Relaxed structures from a DFT study of the reaction Ge-O-H* + HfCl4 → Ge-O-HfCl3* + HCl (next cycle's ligand exchange; following O-H* + GeCl4 → O-GeCl3* + HCl and then O-GeCl3* + H2O → O-GeCl2(OH)* + HCl and then O-GeCl2(OH)* + H2O → O-GeCl(OH)2* + HCl and then O-GeCl(OH)2* + H2O → O-Ge(OH)3* + HCl; the grafted Ge is bonded to one O of the surface) on α-cristobalite SiO2(101) with 4.9 single silanols per nm²

They can include metastable forms and reference structures, such as a clean host or a free molecule. Learned potentials proposed many of the starting structures, and made any amorphous part.

A slab (Cl3GeH15O64Si32), relaxed in r2SCAN+rVV10 with the first 40 atoms held:
115
Lattice="12.8567 0 0 -2.0524 12.6918 0 0 0 22.5" pbc="T T F"
H 7.08 2.814 6
H 3.353 5.987 6
H -0.375 9.16 6
H 8.755 12.333 6
H 1.73 0.184 6.474
H 10.859 3.357 6.474
H 7.132 6.53 6.474
H 3.405 9.703 6.474
O 5.86 1.102 7.332
O 2.133 4.275 7.332
O 11.262 7.448 7.332
O 7.535 10.621 7.332
Si 6.589 2.542 7.355
Si 2.862 5.715 7.355
Si -0.866 8.888 7.355
Si 8.264 12.061 7.355
Si 2.254 0.295 7.843
O 9.267 0.518 7.774
Si 11.383 3.467 7.843
O 5.539 3.691 7.774
Si 7.656 6.64 7.843
O 1.812 6.864 7.774
Si 3.929 9.813 7.843
O 10.941 10.037 7.774
O 0 2.816 7.898
O 9.129 5.989 7.898
O 5.402 9.162 7.898
O 1.675 12.335 7.898
Si 5.232 0.017 8.345
O 2.383 1.84 8.29
Si 1.505 3.19 8.345
O 11.512 5.013 8.29
Si 10.634 6.363 8.345
O 7.785 8.186 8.29
Si 6.907 9.536 8.345
O 4.058 11.358 8.29
O 7.806 2.577 8.414
O 4.078 5.75 8.414
O 0.351 8.923 8.414
O 9.481 12.096 8.414
Si 10.775 11.238 8.849
Si 9.107 1.72 8.854
O 10.408 2.677 8.863
Si 5.378 4.893 8.853
O 6.681 5.847 8.863
Si 1.65 8.064 8.853
O 2.951 9.022 8.864
O -0.773 12.187 8.866
O 5.247 0.641 9.836
O 1.527 3.826 9.825
O 10.669 7.008 9.821
O 6.927 10.178 9.823
O 10.529 10.666 10.338
O 8.932 1.154 10.356
O 5.19 4.323 10.354
O 1.466 7.485 10.352
O 0.114 2.127 11.245
O 9.222 5.321 11.211
O 5.465 8.512 11.226
Si 4.607 0.406 11.298
Si 0.868 3.562 11.268
Si 9.996 6.743 11.256
Si 6.259 9.926 11.265
O 1.737 11.693 11.264
O -0.166 4.755 11.609
O 8.964 7.936 11.591
O 5.247 11.131 11.616
O 3.602 1.619 11.653
Si 9.407 1.358 11.893
Si 5.678 4.538 11.884
Si 1.931 7.68 11.892
Si 11.033 10.835 11.864
O -0.351 10.187 12.005
O 10.881 0.748 12.137
O 7.15 3.927 12.121
O 3.409 7.093 12.146
O 9.527 2.923 12.279
O 5.793 6.104 12.259
O 2.023 9.249 12.279
Si 1.169 10.613 12.319
O -1.671 12.389 12.279
O 5.766 0.397 12.42
Si 12.434 1.096 12.384
O 2.033 3.603 12.388
Si 8.696 4.302 12.364
O 11.152 6.759 12.387
Si 4.956 7.479 12.373
O 7.423 9.924 12.387
Si -0.391 5.887 12.749
Si 8.733 9.05 12.746
O 8.35 0.583 12.831
Si 3.361 2.767 12.773
O 4.635 3.759 12.844
O 0.884 6.881 12.832
O 10.009 10.043 12.833
Si 5.052 12.244 12.784
O -0.187 1.782 13.844
O 8.911 5.023 13.813
O 5.179 8.174 13.83
O 1.316 11.321 13.779
H 0.717 1.745 14.185
O 2.985 2.121 14.217
H 9.805 4.963 14.177
O -0.742 5.176 14.17
H 6.088 8.172 14.163
O 8.391 8.312 14.156
O 4.864 11.542 14.228
H -0.37 4.303 14.335
H 8.697 7.404 14.262
H 4.86 10.58 14.27
H 3.58 1.496 14.641
Ge 1.234 10.769 15.422
Cl 2.579 9.179 15.756
Cl -0.748 10.161 15.838
Cl 1.757 12.456 16.595

A slab (Cl3GeH15O64Si32), relaxed in r2SCAN+rVV10 with the first 40 atoms held:
115
Lattice="12.8567 0 0 -2.0524 12.6918 0 0 0 22.5" pbc="T T F"
H 7.08 2.814 6
H 3.353 5.987 6
H -0.375 9.16 6
H 8.755 12.333 6
H 1.73 0.184 6.474
H 10.859 3.357 6.474
H 7.132 6.53 6.474
H 3.405 9.703 6.474
O 5.86 1.102 7.332
O 2.133 4.275 7.332
O 11.262 7.448 7.332
O 7.535 10.621 7.332
Si 6.589 2.542 7.355
Si 2.862 5.715 7.355
Si -0.866 8.888 7.355
Si 8.264 12.061 7.355
Si 2.254 0.295 7.843
O 9.267 0.518 7.774
Si 11.383 3.467 7.843
O 5.539 3.691 7.774
Si 7.656 6.64 7.843
O 1.812 6.864 7.774
Si 3.929 9.813 7.843
O 10.941 10.037 7.774
O 0 2.816 7.898
O 9.129 5.989 7.898
O 5.402 9.162 7.898
O 1.675 12.335 7.898
Si 5.232 0.017 8.345
O 2.383 1.84 8.29
Si 1.505 3.19 8.345
O 11.512 5.013 8.29
Si 10.634 6.363 8.345
O 7.785 8.186 8.29
Si 6.907 9.536 8.345
O 4.058 11.358 8.29
O 7.806 2.577 8.414
O 4.078 5.75 8.414
O 0.351 8.923 8.414
O 9.481 12.096 8.414
Si 10.775 11.238 8.849
Si 9.107 1.719 8.854
O 10.408 2.676 8.863
Si 5.379 4.893 8.853
O 6.681 5.848 8.863
Si 1.651 8.064 8.852
O 2.951 9.022 8.865
O -0.773 12.187 8.866
O 5.249 0.645 9.835
O 1.524 3.824 9.827
O 10.667 7.008 9.821
O 6.927 10.18 9.822
O 10.533 10.662 10.337
O 8.93 1.148 10.353
O 5.193 4.323 10.354
O 1.464 7.486 10.351
O 9.227 5.32 11.217
O 5.474 8.508 11.225
Si 4.607 0.406 11.294
O 0.107 2.132 11.252
Si 0.867 3.562 11.272
Si 9.997 6.744 11.258
Si 6.261 9.926 11.264
O 1.738 11.693 11.251
O -0.161 4.76 11.616
O 8.965 7.936 11.597
O 5.244 11.125 11.616
O 3.601 1.618 11.651
Si 9.407 1.351 11.89
Si 5.683 4.536 11.884
Si 1.935 7.684 11.888
Si 11.038 10.834 11.863
O -0.346 10.187 12.008
O 10.88 0.737 12.134
O 7.154 3.925 12.122
O 3.413 7.093 12.136
O 9.53 2.916 12.272
O 5.796 6.102 12.263
O 2.031 9.253 12.274
Si 1.175 10.615 12.312
O -1.666 12.389 12.272
O 5.765 0.394 12.418
Si 12.43 1.091 12.385
O 2.033 3.6 12.391
Si 8.702 4.295 12.366
O 11.156 6.765 12.387
Si 4.96 7.477 12.371
O 7.427 9.929 12.385
Si 8.736 9.055 12.747
O 8.349 0.578 12.83
Si 3.364 2.765 12.773
O 4.638 3.757 12.842
Si -0.386 5.896 12.751
O 0.89 6.888 12.832
O 10.014 10.044 12.833
Si 5.049 12.24 12.783
O 8.92 5.005 13.82
O 5.173 8.174 13.828
O 1.331 11.334 13.766
O -0.196 1.765 13.85
H 0.705 1.719 14.198
O 2.996 2.121 14.219
H 9.817 4.948 14.177
O -0.742 5.196 14.177
H 6.078 8.171 14.17
O 8.389 8.327 14.161
O 4.861 11.538 14.227
H 8.719 7.431 14.29
H 4.843 10.576 14.266
H -0.336 4.345 14.372
H 3.608 1.519 14.653
Ge 1.275 10.817 15.419
Cl 2.573 9.187 15.749
Cl -0.719 10.294 15.891
Cl 1.882 12.498 16.559

A slab (Cl3GeH15O64Si32), relaxed in r2SCAN+rVV10 with the first 40 atoms held:
115
Lattice="12.8567 0 0 -2.0524 12.6918 0 0 0 22.5" pbc="T T F"
H 7.08 2.814 6
H 3.353 5.987 6
H -0.375 9.16 6
H 8.755 12.333 6
H 1.73 0.184 6.474
H 10.859 3.357 6.474
H 7.132 6.53 6.474
H 3.405 9.703 6.474
O 5.86 1.102 7.332
O 2.133 4.275 7.332
O 11.262 7.448 7.332
O 7.535 10.621 7.332
Si 6.589 2.542 7.355
Si 2.862 5.715 7.355
Si -0.866 8.888 7.355
Si 8.264 12.061 7.355
Si 2.254 0.295 7.843
O 9.267 0.518 7.774
Si 11.383 3.467 7.843
O 5.539 3.691 7.774
Si 7.656 6.64 7.843
O 1.812 6.864 7.774
Si 3.929 9.813 7.843
O 10.941 10.037 7.774
O 0 2.816 7.898
O 9.129 5.989 7.898
O 5.402 9.162 7.898
O 1.675 12.335 7.898
Si 5.232 0.017 8.345
O 2.383 1.84 8.29
Si 1.505 3.19 8.345
O 11.512 5.013 8.29
Si 10.634 6.363 8.345
O 7.785 8.186 8.29
Si 6.907 9.536 8.345
O 4.058 11.358 8.29
O 7.806 2.577 8.414
O 4.078 5.75 8.414
O 0.351 8.923 8.414
O 9.481 12.096 8.414
Si 1.647 8.063 8.849
Si 10.778 11.239 8.845
Si 9.108 1.72 8.85
O 10.408 2.677 8.863
Si 5.377 4.892 8.854
O 6.68 5.847 8.864
O 2.951 9.019 8.866
O -0.772 12.19 8.865
O 5.261 0.637 9.84
O 1.544 3.84 9.817
O 10.645 7.007 9.825
O 6.935 10.153 9.835
O 8.944 1.136 10.347
O 1.422 7.482 10.339
O 10.555 10.665 10.334
O 5.184 4.321 10.353
O 0.144 2.127 11.214
Si 4.636 0.374 11.302
Si 0.894 3.561 11.261
O 9.232 5.339 11.264
Si 10.009 6.758 11.286
O 5.48 8.507 11.283
Si 6.297 9.906 11.293
O 1.801 11.644 11.261
O -0.146 4.74 11.617
O 5.289 11.125 11.631
O 3.615 1.567 11.676
O 8.995 7.957 11.657
Si 11.091 10.848 11.846
Si 9.459 1.356 11.868
Si 5.695 4.508 11.881
Si 1.945 7.633 11.862
O 3.42 7.008 12.01
O -0.303 10.173 11.983
O 10.93 0.734 12.105
O 7.166 3.878 12.073
O 9.567 2.919 12.238
O -1.592 12.406 12.243
O 5.807 6.067 12.287
O 2.072 9.196 12.282
Si 1.222 10.565 12.311
O 5.798 0.364 12.428
Si 12.481 1.092 12.355
O 2.063 3.582 12.376
Si 8.7 4.277 12.372
O 11.197 6.762 12.382
Si 4.941 7.424 12.367
O 7.457 9.913 12.416
O 8.418 0.578 12.832
Si 3.38 2.736 12.776
O 4.664 3.712 12.843
Si -0.367 5.872 12.758
O 0.924 6.849 12.838
Si 8.803 9.093 12.803
O 10.06 10.108 12.834
Si 5.108 12.257 12.775
O -0.156 1.777 13.818
O 1.378 11.265 13.777
O 8.824 4.91 13.859
O 5.135 8.003 13.871
H 4.769 8.868 14.086
H 0.747 1.752 14.163
O 2.988 2.106 14.224
H 9.711 5.07 14.203
O -0.711 5.163 14.179
O 4.914 11.544 14.227
H -0.4 4.261 14.311
O 8.698 8.471 14.289
H 8.009 7.822 14.455
H 3.573 1.471 14.649
H 5.656 11.59 14.834
Ge 1.217 10.704 15.41
Cl -0.773 10.091 15.746
Cl 2.545 9.106 15.809
Cl 1.708 12.384 16.61

A slab (Cl3GeH15O64Si32), relaxed in r2SCAN+rVV10 with the first 40 atoms held:
115
Lattice="12.8567 0 0 -2.0524 12.6918 0 0 0 22.5" pbc="T T F"
H 7.08 2.814 6
H 3.353 5.987 6
H -0.375 9.16 6
H 8.755 12.333 6
H 1.73 0.184 6.474
H 10.859 3.357 6.474
H 7.132 6.53 6.474
H 3.405 9.703 6.474
O 5.86 1.102 7.332
O 2.133 4.275 7.332
O 11.262 7.448 7.332
O 7.535 10.621 7.332
Si 6.589 2.542 7.355
Si 2.862 5.715 7.355
Si -0.866 8.888 7.355
Si 8.264 12.061 7.355
Si 2.254 0.294 7.843
O 9.266 0.518 7.774
Si 11.383 3.467 7.843
O 5.539 3.691 7.774
Si 7.656 6.64 7.843
O 1.812 6.864 7.774
Si 3.929 9.813 7.843
O 10.942 10.037 7.774
O 0 2.816 7.898
O 9.129 5.989 7.898
O 5.402 9.162 7.898
O 1.675 12.335 7.898
Si 5.232 0.017 8.345
O 2.383 1.84 8.29
Si 1.505 3.19 8.345
O 11.512 5.013 8.29
Si 10.634 6.363 8.345
O 7.785 8.186 8.29
Si 6.907 9.536 8.345
O 4.058 11.358 8.29
O 7.806 2.577 8.414
O 4.078 5.75 8.414
O 0.351 8.923 8.414
O 9.48 12.096 8.414
Si 10.775 11.238 8.848
Si 9.107 1.719 8.854
O 10.408 2.677 8.863
Si 5.378 4.892 8.853
O 6.68 5.848 8.863
Si 1.651 8.064 8.853
O 2.951 9.022 8.864
O -0.774 12.187 8.866
O 5.25 0.642 9.836
O 1.525 3.826 9.826
O 10.667 7.01 9.82
O 6.926 10.182 9.821
O 10.529 10.661 10.336
O 8.933 1.148 10.353
O 5.193 4.322 10.354
O 1.467 7.486 10.352
O 9.226 5.323 11.217
O 5.475 8.512 11.228
Si 4.61 0.408 11.297
O 0.112 2.134 11.255
Si 0.87 3.566 11.273
Si 9.997 6.747 11.258
Si 6.262 9.929 11.265
O 1.738 11.697 11.262
O -0.158 4.763 11.619
O 8.965 7.939 11.597
O 5.245 11.129 11.619
O 3.606 1.623 11.652
Si 9.412 1.354 11.889
Si 5.685 4.537 11.884
Si 1.938 7.684 11.889
Si 11.039 10.833 11.859
O -0.346 10.183 11.999
O 10.885 0.74 12.133
O 7.156 3.924 12.12
O 3.415 7.093 12.141
O 9.535 2.92 12.268
O 5.799 6.103 12.259
O 2.034 9.254 12.274
Si 1.172 10.613 12.315
O -1.662 12.388 12.266
O 5.768 0.396 12.421
Si 12.436 1.09 12.385
O 2.038 3.604 12.391
Si 8.703 4.297 12.365
O 11.157 6.768 12.386
Si 4.963 7.478 12.372
O 7.429 9.933 12.384
Si 8.737 9.059 12.747
O 8.354 0.584 12.83
Si 3.367 2.768 12.774
O 4.641 3.76 12.845
Si -0.385 5.9 12.752
O 0.892 6.891 12.834
O 10.016 10.046 12.833
Si 5.055 12.245 12.785
O 8.92 5.004 13.819
O 5.179 8.17 13.831
O 1.316 11.318 13.778
O -0.189 1.757 13.853
H 0.715 1.72 14.194
O 2.995 2.121 14.218
H 9.816 4.945 14.179
O -0.744 5.204 14.179
H 6.088 8.181 14.163
O 8.387 8.333 14.161
O 4.88 11.549 14.233
H 8.722 7.439 14.296
H 4.826 10.588 14.274
H -0.319 4.367 14.392
H 3.596 1.5 14.64
Ge 1.224 10.755 15.416
Cl 2.587 9.178 15.749
Cl -0.753 10.121 15.813
Cl 1.719 12.437 16.607

A slab (Cl2GeH16O65Si32), relaxed in r2SCAN+rVV10 with the first 40 atoms held:
116
Lattice="12.8567 0 0 -2.0524 12.6918 0 0 0 22.5" pbc="T T F"
H 7.08 2.814 6
H 3.353 5.987 6
H -0.375 9.16 6
H 8.755 12.333 6
H 1.73 0.184 6.474
H 10.859 3.357 6.474
H 7.132 6.53 6.474
H 3.405 9.703 6.474
O 5.86 1.102 7.332
O 2.133 4.275 7.332
O 11.262 7.448 7.332
O 7.535 10.621 7.332
Si 6.589 2.542 7.355
Si 2.862 5.715 7.355
Si -0.866 8.888 7.355
Si 8.264 12.061 7.355
Si 2.254 0.294 7.843
O 9.266 0.518 7.774
Si 11.383 3.467 7.843
O 5.539 3.691 7.774
Si 7.656 6.64 7.843
O 1.812 6.864 7.774
Si 3.929 9.813 7.843
O 10.942 10.037 7.774
O 0 2.816 7.898
O 9.129 5.989 7.898
O 5.402 9.162 7.898
O 1.675 12.335 7.898
Si 5.232 0.017 8.345
O 2.383 1.84 8.29
Si 1.505 3.19 8.345
O 11.512 5.013 8.29
Si 10.634 6.363 8.345
O 7.785 8.186 8.29
Si 6.907 9.536 8.345
O 4.058 11.358 8.29
O 7.806 2.577 8.414
O 4.078 5.75 8.414
O 0.351 8.923 8.414
O 9.48 12.096 8.414
Si 10.772 11.237 8.847
Si 9.108 1.72 8.851
O 10.409 2.676 8.864
Si 5.379 4.893 8.853
O 6.68 5.849 8.863
Si 1.65 8.065 8.856
O 2.953 9.022 8.864
O -0.773 12.183 8.868
O 5.246 0.637 9.837
O 1.54 3.814 9.832
O 10.676 7.009 9.819
O 6.925 10.181 9.824
O 10.491 10.656 10.325
O 8.935 1.145 10.351
O 5.2 4.321 10.353
O 1.471 7.503 10.362
O 9.255 5.297 11.203
O 5.511 8.485 11.233
Si 4.614 0.387 11.3
O 0.154 2.096 11.252
Si 0.902 3.533 11.285
Si 10.019 6.723 11.258
Si 6.292 9.902 11.276
O 1.792 11.652 11.284
O -0.139 4.719 11.632
O 8.977 7.902 11.61
O 3.603 1.586 11.671
O 5.267 11.088 11.666
Si 11.053 10.797 11.832
Si 9.448 1.344 11.875
Si 5.701 4.518 11.882
Si 1.948 7.677 11.902
O -0.332 10.139 11.877
O 10.915 0.718 12.101
O 7.179 3.908 12.1
O 3.432 7.088 12.124
O 9.561 2.904 12.273
O 5.811 6.081 12.277
O 2.035 9.235 12.334
Si 1.152 10.584 12.319
O -1.639 12.345 12.261
O 5.802 0.408 12.401
Si 12.468 1.052 12.375
O 2.062 3.567 12.41
Si 8.724 4.28 12.355
O 11.182 6.738 12.38
Si 4.978 7.458 12.377
O 7.468 9.918 12.385
O 8.398 0.563 12.825
Si 3.393 2.734 12.804
O 4.67 3.727 12.837
Si -0.364 5.866 12.755
O 0.915 6.851 12.834
Si 8.767 9.029 12.755
O 10.058 10.002 12.831
Si 5.081 12.259 12.763
O -0.177 1.712 13.848
O 8.936 4.993 13.807
O 5.187 8.161 13.833
O 1.093 11.291 13.766
H 0.701 1.617 14.239
H 9.831 4.935 14.169
O -0.733 5.177 14.184
H 6.087 8.126 14.187
O 8.409 8.314 14.172
O 3.08 2.098 14.257
H 8.735 7.416 14.307
O 4.828 11.63 14.25
H -0.314 4.336 14.394
H 4.926 10.678 14.371
H 3.752 1.561 14.713
H 3.515 12.571 15.22
Ge 1.59 11.427 15.417
O 4.687 0.131 15.564
Cl 2.558 9.641 16.015
Cl -0.134 11.828 16.557

A slab (Cl2GeH16O65Si32), relaxed in r2SCAN+rVV10 with the first 40 atoms held:
116
Lattice="12.8567 0 0 -2.0524 12.6918 0 0 0 22.5" pbc="T T F"
H 7.08 2.814 6
H 3.353 5.987 6
H -0.375 9.16 6
H 8.755 12.333 6
H 1.73 0.184 6.474
H 10.859 3.357 6.474
H 7.132 6.53 6.474
H 3.405 9.703 6.474
O 5.86 1.102 7.332
O 2.133 4.275 7.332
O 11.262 7.448 7.332
O 7.535 10.621 7.332
Si 6.589 2.542 7.355
Si 2.862 5.715 7.355
Si -0.866 8.888 7.355
Si 8.264 12.061 7.355
Si 2.254 0.294 7.843
O 9.266 0.518 7.774
Si 11.383 3.467 7.843
O 5.539 3.691 7.774
Si 7.656 6.64 7.843
O 1.812 6.864 7.774
Si 3.929 9.813 7.843
O 10.942 10.037 7.774
O 0 2.816 7.898
O 9.129 5.989 7.898
O 5.402 9.162 7.898
O 1.675 12.335 7.898
Si 5.232 0.017 8.345
O 2.383 1.84 8.29
Si 1.505 3.19 8.345
O 11.512 5.013 8.29
Si 10.634 6.363 8.345
O 7.785 8.186 8.29
Si 6.907 9.536 8.345
O 4.058 11.358 8.29
O 7.806 2.577 8.414
O 4.078 5.75 8.414
O 0.351 8.923 8.414
O 9.48 12.096 8.414
Si 9.11 1.722 8.848
Si 1.647 8.065 8.847
O 10.409 2.68 8.861
Si 5.378 4.892 8.853
O 6.678 5.85 8.864
O 2.953 9.017 8.868
Si 10.775 11.237 8.851
O -0.772 12.186 8.866
O 5.259 0.614 9.849
O 1.543 3.834 9.821
O 10.685 7.016 9.816
O 6.897 10.159 9.837
O 8.952 1.15 10.344
O 1.421 7.481 10.336
O 10.532 10.666 10.341
O 5.196 4.318 10.353
O 0.191 2.073 11.214
O 9.22 5.333 11.182
Si 4.646 0.362 11.321
Si 0.904 3.526 11.265
Si 10.016 6.74 11.25
O 5.496 8.519 11.332
Si 6.29 9.936 11.316
O 1.805 11.633 11.309
O -0.169 4.678 11.624
O 8.998 7.936 11.601
O 3.619 1.562 11.669
O 5.296 11.142 11.71
Si 9.464 1.381 11.864
Si 5.703 4.507 11.881
Si 1.925 7.612 11.863
Si 11.071 10.81 11.859
O 3.408 7.003 12.024
O -0.312 10.154 11.953
O 10.93 0.748 12.095
O 7.182 3.902 12.093
O 9.599 2.951 12.225
Si 8.724 4.3 12.334
O 5.808 6.073 12.276
O 2.044 9.164 12.322
Si 1.2 10.546 12.337
O -1.628 12.359 12.293
Si 12.483 1.07 12.365
O 2.074 3.578 12.379
O 11.178 6.718 12.376
Si 4.925 7.417 12.369
O 7.488 9.933 12.398
O 5.797 0.379 12.45
Si -0.385 5.825 12.749
O 8.404 0.654 12.82
Si 3.391 2.726 12.773
O 4.672 3.71 12.839
O 0.912 6.791 12.815
Si 8.781 9.041 12.767
O 10.072 10.017 12.848
Si 5.125 12.299 12.848
O -0.153 1.782 13.815
O 8.927 5.012 13.788
O 1.311 11.179 13.835
O 4.94 8.023 13.891
H 0.743 1.73 14.177
O 3.012 2.09 14.223
H 9.816 4.944 14.164
O -0.741 5.134 14.179
O 8.449 8.302 14.174
H -0.402 4.245 14.333
H 8.71 7.377 14.259
H 5.803 8.214 14.279
O 5.099 11.745 14.348
H 3.581 1.414 14.602
H 4.48 11.065 14.668
H 3.643 9.064 14.777
O 3.401 9.85 15.307
Ge 1.727 10.35 15.318
Cl 0.411 8.729 15.64
Cl 1.583 11.826 16.815

A slab (Cl2GeH16O65Si32), relaxed in r2SCAN+rVV10 with the first 40 atoms held:
116
Lattice="12.8567 0 0 -2.0524 12.6918 0 0 0 22.5" pbc="T T F"
H 7.08 2.814 6
H 3.353 5.987 6
H -0.375 9.16 6
H 8.755 12.333 6
H 1.73 0.184 6.474
H 10.859 3.357 6.474
H 7.132 6.53 6.474
H 3.405 9.703 6.474
O 5.86 1.102 7.332
O 2.133 4.275 7.332
O 11.262 7.448 7.332
O 7.535 10.621 7.332
Si 6.589 2.542 7.355
Si 2.862 5.715 7.355
Si -0.866 8.888 7.355
Si 8.264 12.061 7.355
Si 2.254 0.294 7.843
O 9.266 0.518 7.774
Si 11.383 3.467 7.843
O 5.539 3.691 7.774
Si 7.656 6.64 7.843
O 1.812 6.864 7.774
Si 3.929 9.813 7.843
O 10.942 10.037 7.774
O 0 2.816 7.898
O 9.129 5.989 7.898
O 5.402 9.162 7.898
O 1.675 12.335 7.898
Si 5.232 0.017 8.345
O 2.383 1.84 8.29
Si 1.505 3.19 8.345
O 11.512 5.013 8.29
Si 10.634 6.363 8.345
O 7.785 8.186 8.29
Si 6.907 9.536 8.345
O 4.058 11.358 8.29
O 7.806 2.577 8.414
O 4.078 5.75 8.414
O 0.351 8.923 8.414
O 9.48 12.096 8.414
Si 9.11 1.722 8.843
Si 1.647 8.063 8.848
Si 10.777 11.238 8.846
O 10.409 2.679 8.863
Si 5.376 4.891 8.854
O 6.679 5.847 8.864
O 2.951 9.019 8.867
O -0.772 12.188 8.865
O 5.269 0.628 9.845
O 1.551 3.848 9.814
O 10.652 7.014 9.822
O 6.91 10.144 9.843
O 8.959 1.132 10.338
O 5.187 4.301 10.346
O 1.425 7.472 10.334
O 10.543 10.668 10.336
O 0.183 2.118 11.207
Si 4.644 0.368 11.308
Si 0.913 3.561 11.261
O 9.215 5.368 11.255
Si 10.016 6.772 11.284
Si 6.311 9.906 11.323
O 1.821 11.636 11.281
O 5.501 8.509 11.354
O -0.144 4.721 11.626
O 3.624 1.56 11.682
O 9.019 7.982 11.656
O 5.314 11.133 11.69
Si 9.502 1.387 11.84
Si -1.749 10.843 11.84
Si 5.713 4.493 11.869
Si 1.954 7.614 11.854
O -0.288 10.162 11.938
O 3.429 6.989 12.001
O 10.959 0.745 12.089
O 7.184 3.855 12.054
O 9.617 2.953 12.187
O -1.567 12.399 12.236
Si 12.514 1.089 12.348
O 5.834 6.055 12.25
O 2.081 9.175 12.279
Si 1.227 10.545 12.314
O 5.809 0.372 12.44
O 2.087 3.591 12.371
Si 8.711 4.285 12.353
O 11.205 6.754 12.378
Si 4.944 7.394 12.401
O 7.497 9.946 12.417
O 8.449 0.641 12.816
Si 3.395 2.735 12.777
O 4.687 3.701 12.841
Si -0.362 5.862 12.759
O 0.936 6.827 12.829
Si 8.829 9.107 12.813
Si 5.149 12.319 12.769
O 10.099 10.105 12.853
O -0.13 1.772 13.812
O 1.343 11.197 13.803
O 8.826 4.888 13.851
O 5.11 7.908 13.921
H 0.772 1.745 14.162
O 2.998 2.103 14.224
H 9.708 5.074 14.196
O -0.709 5.168 14.186
H -0.392 4.271 14.331
O 8.698 8.476 14.292
O 5.029 11.721 14.297
H 4.418 8.435 14.355
H 7.945 7.905 14.472
H 3.545 1.415 14.615
H 5.836 11.783 14.816
H 4.052 10.488 14.898
O 3.434 9.773 15.185
Ge 1.825 10.436 15.303
Cl 0.514 8.874 15.811
Cl 1.76 12.037 16.699

A slab (Cl2GeH16O65Si32), relaxed in r2SCAN+rVV10 with the first 40 atoms held:
116
Lattice="12.8567 0 0 -2.0524 12.6918 0 0 0 22.5" pbc="T T F"
H 7.08 2.814 6
H 3.353 5.987 6
H -0.375 9.16 6
H 8.755 12.333 6
H 1.73 0.184 6.474
H 10.859 3.357 6.474
H 7.132 6.53 6.474
H 3.405 9.703 6.474
O 5.86 1.102 7.332
O 2.133 4.275 7.332
O 11.262 7.448 7.332
O 7.535 10.621 7.332
Si 6.589 2.542 7.355
Si 2.862 5.715 7.355
Si -0.866 8.888 7.355
Si 8.264 12.061 7.355
Si 2.254 0.294 7.843
O 9.266 0.518 7.774
Si 11.383 3.467 7.843
O 5.539 3.691 7.774
Si 7.656 6.64 7.843
O 1.812 6.864 7.774
Si 3.929 9.813 7.843
O 10.942 10.037 7.774
O 0 2.816 7.898
O 9.129 5.989 7.898
O 5.402 9.162 7.898
O 1.675 12.335 7.898
Si 5.232 0.017 8.345
O 2.383 1.84 8.29
Si 1.505 3.19 8.345
O 11.512 5.013 8.29
Si 10.634 6.363 8.345
O 7.785 8.186 8.29
Si 6.907 9.536 8.345
O 4.058 11.358 8.29
O 7.806 2.577 8.414
O 4.078 5.75 8.414
O 0.351 8.923 8.414
O 9.48 12.096 8.414
Si 10.772 11.237 8.846
Si 9.108 1.72 8.851
O 10.408 2.676 8.864
Si 5.379 4.893 8.853
O 6.68 5.849 8.863
Si 1.651 8.066 8.856
O 2.953 9.022 8.864
O -0.774 12.184 8.868
O 5.248 0.641 9.836
O 1.537 3.812 9.834
O 10.673 7.009 9.82
O 6.925 10.183 9.823
O 8.936 1.14 10.349
O 10.491 10.653 10.322
O 5.201 4.321 10.353
O 1.474 7.503 10.362
O 9.253 5.301 11.21
O 5.517 8.485 11.235
Si 4.613 0.389 11.296
O 0.146 2.104 11.261
Si 0.901 3.537 11.288
Si 10.018 6.727 11.261
Si 6.293 9.904 11.275
O 1.79 11.655 11.274
O -0.134 4.729 11.637
O 8.978 7.907 11.616
O 3.603 1.588 11.669
O 5.264 11.088 11.665
Si 11.056 10.799 11.828
Si 9.449 1.341 11.873
Si 5.703 4.517 11.882
Si 1.953 7.682 11.901
O -0.33 10.138 11.874
O 10.914 0.713 12.104
O 7.18 3.906 12.103
O 3.436 7.093 12.128
O -1.634 12.348 12.25
O 9.563 2.901 12.263
O 5.813 6.079 12.277
O 2.041 9.242 12.329
Si 1.154 10.587 12.312
O 5.799 0.407 12.401
Si 12.467 1.05 12.379
O 2.062 3.568 12.413
Si 8.726 4.277 12.358
O 11.183 6.743 12.382
Si 4.983 7.459 12.379
O 7.47 9.927 12.383
O 8.396 0.564 12.822
Si 3.394 2.734 12.804
O 4.671 3.726 12.838
Si -0.361 5.877 12.758
O 0.919 6.862 12.836
Si 8.768 9.039 12.756
O 10.063 10.007 12.831
Si 5.079 12.259 12.762
O 8.94 4.977 13.815
O 5.197 8.161 13.835
O 1.097 11.301 13.756
O -0.178 1.694 13.857
H 0.703 1.604 14.243
H 9.837 4.92 14.172
O -0.732 5.199 14.191
H 6.099 8.128 14.184
O 8.4 8.336 14.177
O 3.084 2.096 14.257
H 8.762 7.46 14.346
O 4.827 11.631 14.25
H -0.27 4.393 14.442
H 4.93 10.68 14.371
H 3.758 1.561 14.711
H 3.518 12.564 15.222
Ge 1.59 11.424 15.409
O 4.69 0.124 15.568
Cl 2.551 9.631 15.997
Cl -0.137 11.824 16.546
